Relaxed structures: P6/mmm YCo5(0001) on P4/nmm HfSiS(001)

3 cells of YCo5(0001) on 5 of HfSiS(001), with [11-20] along [110]; the film is strained by +1.0% and −2.8% in the plane and +1.0% along its normal. The learned potential PET-MAD placed the film on the substrate, for up to three pairs of terminations. DFT then relaxed up to 6 Å on each side of the interface, with the rest of the substrate held and the rest of the film rigid, and the same atoms of each slab alone.

The interface (45 Co, 20 Hf, 20 S, 20 Si and 9 Y atoms), relaxed in r2SCAN+rVV10:
114
Lattice="3.5148 3.5148 0 -10.5445 7.0297 0 0 0 40.32" pbc="T T F"
S -5.273 3.517 7.349
S -1.758 3.517 7.349
S 1.757 3.517 7.349
S -8.788 7.032 7.349
S -5.273 7.032 7.349
Hf 0 1.759 8.324
Hf -7.03 5.274 8.324
Hf -3.515 5.274 8.324
Hf 0 5.274 8.324
Hf -7.03 8.789 8.324
Si -1.759 1.758 10.436
Si 1.756 1.759 10.436
Si -3.518 3.516 10.436
Si -0.003 3.516 10.436
Si 3.511 3.516 10.436
Si -5.274 5.273 10.436
Si -1.759 5.273 10.436
Si -7.033 7.031 10.436
Si -3.518 7.031 10.436
Si -5.274 8.788 10.436
Hf -5.272 3.515 12.56
Hf -1.757 3.515 12.56
Hf 1.757 3.515 12.56
Hf -8.787 7.03 12.56
Hf -5.272 7.03 12.56
S 0 1.757 13.449
S -7.03 5.272 13.449
S -3.515 5.272 13.449
S 0 5.272 13.449
S -7.03 8.787 13.449
S -5.272 3.515 15.382
S -1.757 3.515 15.382
S 1.757 3.515 15.382
S -8.787 7.03 15.382
S -5.272 7.03 15.382
Hf 0 1.757 16.271
Hf -7.03 5.272 16.271
Hf -3.515 5.272 16.271
Hf 0 5.272 16.271
Hf -7.03 8.787 16.271
Si -0.007 0.005 18.415
Si -1.758 1.758 18.398
Si 1.752 1.763 18.416
Si -3.51 3.511 18.414
Si -0.001 3.515 18.398
Si -5.267 5.271 18.415
Si -1.753 5.269 18.415
Si -7.032 7.035 18.415
Si -3.514 7.025 18.414
Si -5.279 8.789 18.415
Hf -5.264 3.51 20.543
Hf -1.719 3.479 20.524
Hf 1.716 3.554 20.525
Hf -8.797 7.037 20.545
Hf -5.274 7.03 20.521
S -7.031 5.272 21.315
S -0.013 1.769 21.524
S -3.468 5.229 21.484
S 0.009 5.266 21.521
S -7.08 8.835 21.486
Co -1.763 1.766 23.11
Co -0.005 3.521 23.11
Co 2.401 2.917 23.297
Co -2.409 4.132 23.296
Co -4.743 4.72 23.299
Co -2.942 6.497 23.302
Co -7.619 7.583 23.307
Co -5.815 9.357 23.302
Co -7.036 5.283 23.426
Y 0.559 1.195 25.141
Co -1.345 3.116 25.119
Co 1.332 3.933 25.119
Y -0.573 5.854 25.139
Co -3.36 5.127 25.223
Y -5.279 7.039 25.236
Co -7.197 8.951 25.227
Co -5.984 4.228 25.262
Co -8.09 6.335 25.264
Co -1.765 1.767 27.122
Co 2.319 2.955 27.136
Co -0.007 3.525 27.126
Co -2.334 4.095 27.136
Co -4.681 4.687 27.18
Co -7.037 5.282 27.152
Co -2.927 6.441 27.182
Co -7.632 7.638 27.183
Co -5.878 9.392 27.182
Y 0.578 1.181 29.124
Co -1.374 3.134 29.124
Co 1.359 3.915 29.124
Co -6.061 4.306 29.124
Co -3.327 5.087 29.124
Y -0.593 5.868 29.124
Co -8.013 6.258 29.124
Y -5.28 7.04 29.124
Co -7.232 8.992 29.124
Co -1.765 1.767 31.087
Co 2.336 2.939 31.087
Co -0.007 3.525 31.087
Co -2.351 4.11 31.087
Co -4.694 4.696 31.087
Co -7.037 5.282 31.087
Co -2.936 6.454 31.087
Co -7.623 7.625 31.087
Co -5.865 9.383 31.087
Y 0.578 1.181 33.051
Co -1.374 3.134 33.051
Co 1.359 3.915 33.051
Co -6.061 4.306 33.051
Co -3.327 5.087 33.051
Y -0.593 5.868 33.051
Co -8.013 6.258 33.051
Y -5.28 7.04 33.051
Co -7.232 8.992 33.051

The strained slab of P6/mmm YCo5(0001) alone (45 Co and 9 Y atoms), relaxed in r2SCAN+rVV10:
54
Lattice="3.5148 3.5148 0 -10.5445 7.0297 0 0 0 23.04" pbc="T T F"
Co -1.765 1.767 6.627
Co 2.309 2.912 6.623
Co -2.325 4.138 6.623
Co -4.694 4.707 6.633
Co -7.038 5.282 6.62
Co -5.867 9.372 6.633
Co -0.008 3.525 6.664
Co -2.928 6.454 6.664
Co -7.633 7.625 6.663
Y -5.28 7.04 8.55
Y 0.638 1.239 8.55
Co -1.45 3.105 8.563
Co 1.434 3.944 8.563
Co -6.059 4.361 8.559
Co -3.356 5.007 8.563
Y -0.654 5.811 8.55
Co -8.017 6.203 8.559
Co -7.204 9.072 8.563
Co -1.765 1.767 10.533
Co 2.343 2.946 10.543
Co -0.008 3.525 10.518
Co -2.359 4.104 10.543
Co -4.699 4.688 10.534
Co -7.038 5.282 10.543
Co -2.946 6.45 10.515
Co -7.615 7.629 10.515
Co -5.861 9.392 10.534
Y 0.578 1.182 12.502
Co -1.375 3.134 12.502
Co 1.359 3.915 12.502
Co -6.061 4.306 12.502
Co -3.327 5.087 12.502
Y -0.594 5.868 12.502
Co -8.014 6.259 12.502
Y -5.28 7.04 12.502
Co -7.233 8.992 12.502
Co -1.765 1.767 14.465
Co 2.336 2.939 14.465
Co -0.008 3.525 14.465
Co -2.351 4.111 14.465
Co -4.694 4.696 14.465
Co -7.037 5.282 14.465
Co -2.937 6.454 14.465
Co -7.623 7.625 14.465
Co -5.866 9.383 14.465
Y 0.578 1.182 16.428
Co -1.375 3.134 16.428
Co 1.359 3.915 16.428
Co -6.061 4.306 16.428
Co -3.327 5.087 16.428
Y -0.594 5.868 16.428
Co -8.014 6.259 16.428
Y -5.28 7.04 16.428
Co -7.233 8.992 16.428

The interface (45 Co, 20 Hf, 20 S, 20 Si and 9 Y atoms), relaxed in r2SCAN+rVV10:
114
Lattice="3.5148 3.5148 0 -10.5445 7.0297 0 0 0 40.32" pbc="T T F"
S -5.273 3.517 7.159
S -1.758 3.517 7.159
S 1.757 3.517 7.159
S -8.788 7.032 7.159
S -5.273 7.032 7.159
Hf 0 1.759 8.134
Hf -7.03 5.274 8.134
Hf -3.515 5.274 8.134
Hf 0 5.274 8.134
Hf -7.03 8.789 8.134
Si -1.759 1.758 10.247
Si 1.756 1.759 10.247
Si -3.518 3.516 10.246
Si -0.003 3.516 10.246
Si 3.511 3.516 10.246
Si -5.274 5.273 10.247
Si -1.759 5.273 10.247
Si -7.033 7.031 10.246
Si -3.518 7.031 10.246
Si -5.274 8.788 10.247
Hf -5.272 3.515 12.371
Hf -1.757 3.515 12.371
Hf 1.757 3.515 12.371
Hf -8.787 7.03 12.371
Hf -5.272 7.03 12.371
S 0 1.757 13.259
S -7.03 5.272 13.259
S -3.515 5.272 13.259
S 0 5.272 13.259
S -7.03 8.787 13.259
S -5.272 3.515 15.192
S -1.757 3.515 15.192
S 1.757 3.515 15.192
S -8.787 7.03 15.192
S -5.272 7.03 15.192
Hf 0 1.757 16.081
Hf -7.03 5.272 16.081
Hf -3.515 5.272 16.081
Hf 0 5.272 16.081
Hf -7.03 8.787 16.081
Si -1.765 1.746 18.244
Si -3.528 3.508 18.243
Si -0.01 3.503 18.244
Si 3.506 3.513 18.245
Si -5.276 5.265 18.246
Si -1.771 5.264 18.244
Si -7.039 7.023 18.238
Si -5.28 8.78 18.239
Si 1.754 1.756 18.252
Si -3.518 7.027 18.25
Hf -1.761 3.516 20.354
Hf 1.74 3.507 20.395
Hf -8.798 7.003 20.362
Hf -5.302 7.021 20.36
Hf -1.768 7.013 20.395
S -0.028 5.248 21.294
S -7.021 5.277 21.324
S -7.026 8.798 21.324
S -0.048 1.733 21.424
S -3.544 5.228 21.424
Co 0.047 3.526 23.057
Co -1.759 5.335 23.056
Co -6.692 6.396 23.238
Co -5.92 9.142 23.244
Co 2.716 4.031 23.291
Co -4.782 4.488 23.286
Y -3.889 7.17 23.573
Y -8.658 8.431 23.573
Y -2.651 2.642 23.664
Co -0.394 1.933 25.25
Co 1.335 3.713 25.196
Co -0.959 4.332 25.195
Co -3.357 4.896 25.247
Co -5.703 5.473 25.243
Co -8.028 6.046 25.238
Co -1.577 6.626 25.196
Co -6.274 7.807 25.24
Co -6.846 10.134 25.244
Co -0.824 0.595 27.226
Co -0.03 3.341 27.194
Co -4.698 4.469 27.225
Co -1.95 5.259 27.193
Co -6.683 6.457 27.223
Co -5.863 9.149 27.224
Y -2.757 2.536 27.256
Y -3.919 7.212 27.252
Y -8.623 8.4 27.252
Co -0.416 1.946 29.183
Co 1.341 3.703 29.183
Co -1.002 4.289 29.183
Co -3.345 4.875 29.183
Co -5.688 5.461 29.183
Co -8.031 6.046 29.183
Co -1.588 6.632 29.183
Co -6.274 7.804 29.183
Co -6.86 10.147 29.183
Co -0.807 0.579 31.147
Y -2.759 2.531 31.147
Co -0.025 3.313 31.147
Co -4.712 4.484 31.147
Co -1.978 5.265 31.147
Co -6.665 6.437 31.147
Y -3.931 7.218 31.147
Y -8.617 8.39 31.147
Co -5.884 9.171 31.147
Co -0.416 1.946 33.11
Co 1.341 3.703 33.11
Co -1.002 4.289 33.11
Co -3.345 4.875 33.11
Co -5.688 5.461 33.11
Co -8.031 6.046 33.11
Co -1.588 6.632 33.11
Co -6.274 7.804 33.11
Co -6.86 10.147 33.11

The strained slab of P6/mmm YCo5(0001) alone (45 Co and 9 Y atoms), relaxed in r2SCAN+rVV10:
54
Lattice="3.5148 3.5148 0 -10.5445 7.0297 0 0 0 23.04" pbc="T T F"
Y -2.768 2.525 6.579
Y -3.939 7.211 6.579
Y -8.626 8.383 6.579
Co -0.775 0.529 6.672
Co -0.074 3.349 6.672
Co -4.76 4.52 6.672
Co -1.946 5.215 6.672
Co -6.633 6.387 6.672
Co -5.932 9.207 6.672
Co -0.424 1.939 8.531
Co 1.333 3.696 8.531
Co -3.353 4.868 8.531
Co -8.04 6.039 8.531
Co -1.596 6.625 8.531
Co -6.282 7.797 8.531
Co -1.01 4.282 8.581
Co -5.696 5.454 8.581
Co -6.868 10.14 8.581
Co -0.829 0.585 10.54
Y -2.767 2.525 10.515
Co -0.019 3.293 10.54
Co -4.706 4.465 10.54
Co -2.001 5.271 10.54
Co -6.687 6.443 10.54
Y -3.939 7.211 10.515
Y -8.625 8.383 10.515
Co -5.877 9.151 10.54
Co -0.424 1.939 12.502
Co 1.334 3.696 12.502
Co -1.01 4.282 12.502
Co -3.353 4.868 12.502
Co -5.696 5.454 12.502
Co -8.039 6.04 12.502
Co -1.596 6.625 12.502
Co -6.282 7.797 12.502
Co -6.868 10.14 12.502
Co -0.814 0.572 14.465
Y -2.767 2.525 14.465
Co -0.033 3.306 14.465
Co -4.72 4.478 14.465
Co -1.986 5.259 14.465
Co -6.672 6.43 14.465
Y -3.939 7.211 14.465
Y -8.625 8.383 14.465
Co -5.891 9.164 14.465
Co -0.424 1.939 16.428
Co 1.334 3.696 16.428
Co -1.01 4.282 16.428
Co -3.353 4.868 16.428
Co -5.696 5.454 16.428
Co -8.039 6.04 16.428
Co -1.596 6.625 16.428
Co -6.282 7.797 16.428
Co -6.868 10.14 16.428
